Relaxed point defects in LiInZrHfS6 (C2/c)

Each is one defect in a periodic cell, named by the atoms that it adds and removes. Nearby atoms may have rearranged, and its site needn't be the most stable one. Unless it was free, the lattice is the bulk crystal's, which may come from another functional.

One interstitial Cu atom (CuHf8In8Li8S48Zr8), relaxed in r2SCAN+rVV10 with the lattice free:
81
Lattice="10.4834 0 0.0194 0 10.493 0 0.0287 -15.7395 16.0369" pbc="T T T"
S 2.577 0.036 0.126
S 0.036 2.572 0.142
S 7.829 5.293 0.14
S 5.294 7.834 0.156
Li 6.554 1.322 1.321
Li 1.323 6.558 1.316
S 5.191 -0.094 2.742
S 0.038 0.054 2.721
Zr 2.595 0.076 2.702
Hf 0.061 2.596 2.698
S 2.552 2.576 2.718
S 10.417 5.158 2.747
S 5.29 5.321 2.72
Zr 7.791 5.277 2.719
Hf 5.274 7.812 2.713
S 7.814 -2.66 2.754
S 2.707 -2.556 2.757
S 7.954 2.674 2.772
Cu 9.182 -1.305 4.022
S 2.59 -5.172 5.304
S 0.066 -2.66 5.27
Hf 2.606 -2.681 5.311
S 5.173 -2.556 5.267
S 2.689 -0.094 5.282
Zr 5.285 0.076 5.322
S 7.842 0.054 5.303
S 5.328 2.576 5.306
Hf 7.819 2.596 5.326
S 10.409 2.674 5.272
S 7.946 5.158 5.296
Zr 0.089 5.277 5.305
Li 6.558 -3.935 6.708
Li 1.326 1.322 6.704
S 0.051 -5.2 7.884
S 2.586 -2.659 7.868
S 5.304 0.036 7.898
S 7.844 2.572 7.882
In 5.257 -7.868 8.044
In 2.638 -5.247 8.034
S 5.218 -5.285 8.146
In 10.492 -2.621 8.084
In 7.882 -0.008 8.08
S 2.672 -7.831 8.155
S 7.911 -2.59 8.165
S 10.461 -0.04 8.154
Li 3.947 -1.323 9.345
Li 9.191 -6.567 9.354
S 2.571 -10.402 10.748
Hf 2.69 -7.817 10.725
S 5.19 -7.828 10.743
S 2.673 -5.315 10.73
Zr 5.183 -5.316 10.742
Hf 7.927 -2.575 10.74
S 0.101 -7.936 10.773
S 7.811 -5.158 10.759
S 5.343 -2.688 10.784
S 10.432 -2.584 10.76
S 7.917 -0.069 10.75
Zr 10.433 -0.069 10.753
Hf 5.219 -13.063 13.336
Zr 2.726 -10.563 13.319
S 5.235 -10.561 13.331
S 0.098 -10.404 13.302
S 2.566 -7.934 13.277
S 7.96 -7.831 13.32
Hf 10.466 -7.821 13.341
Zr 7.959 -5.315 13.327
S 10.475 -5.316 13.33
S 5.338 -5.156 13.313
S 7.808 -2.689 13.288
S 2.719 -2.581 13.318
Li 9.201 -11.813 14.726
Li 3.961 -6.57 14.716
S 5.236 -13.078 15.906
S 2.691 -10.531 15.915
S 10.481 -7.837 15.915
S 7.932 -5.286 15.926
In 2.652 -13.114 16.017
In 5.271 -10.493 16.027
In 7.9 -7.867 15.996
In 10.51 -5.254 16.001
